Relaxed point defects in ZrTiC2 (R-3m)

Each is one defect in a periodic cell, named by the atoms that it adds and removes. Nearby atoms may have rearranged, and its site needn't be the most stable one. Unless it was free, the lattice is the bulk crystal's, which may come from another functional.

F in place of one C atom (C29FTi15Zr15), relaxed in PBEsol:
60
Lattice="-3.1817 -7.3477 5.1663 -7.9542 0.9185 5.1663 -7.9542 -0.9185 -5.1663" pbc="T T T"
Zr -7.956 -0.921 -5.141
Ti -9.677 -1.916 -2.66
Ti -6.232 -1.911 -2.658
C -9.537 -3.654 -1.374
C -11.117 -0.923 -1.378
C -4.792 -0.922 -1.378
F -7.952 -0.916 -1.318
Zr -9.54 -5.513 -0.02
Zr -11.125 -2.752 -0.021
Zr -4.783 -2.762 -0.006
Zr -7.956 -2.82 0.07
C -12.721 -7.354 1.401
C -9.551 -7.352 1.398
C -14.314 -4.592 1.372
C -11.137 -4.6 1.378
C -7.956 -4.58 1.363
C -4.773 -4.59 1.381
C -15.909 -1.826 1.404
C -12.735 -1.835 1.378
C -9.542 -1.835 1.364
C -6.368 -1.829 1.365
C -3.174 -1.834 1.379
Ti -11.13 -6.278 2.513
Ti -14.289 -6.429 2.583
Ti -7.983 -6.441 2.589
Ti -15.903 -3.655 2.579
Ti -12.73 -3.674 2.578
Ti -9.543 -3.662 2.593
Ti -6.356 -3.688 2.587
Ti -3.195 -3.701 2.573
Ti -11.122 -0.926 2.594
Ti -7.95 -0.908 2.588
Ti -4.789 -0.922 2.591
C -15.912 -5.513 3.795
C -12.717 -5.519 3.79
C -9.558 -5.525 3.786
C -6.36 -5.513 3.788
C -3.178 -5.509 3.783
C -7.96 -2.76 3.793
C -4.783 -2.757 3.784
C -14.318 -2.744 3.789
C -11.126 -2.749 3.782
C -9.551 0.003 3.791
C -6.358 -0.001 3.79
Zr -15.91 -7.341 5.145
Zr -9.547 -1.849 5.146
Zr -6.361 -1.844 5.143
Zr -12.783 -7.313 5.241
Zr -9.486 -7.311 5.244
Zr -6.361 -7.343 5.15
Zr -14.321 -4.596 5.171
Zr -11.137 -4.594 5.171
Zr -7.947 -4.582 5.177
Zr -4.779 -4.586 5.153
C -14.305 -6.435 6.528
C -11.136 -6.442 6.532
C -7.964 -6.434 6.53
C -9.546 -3.674 6.544
Ti -12.737 -5.506 7.765
Ti -9.539 -5.492 7.764
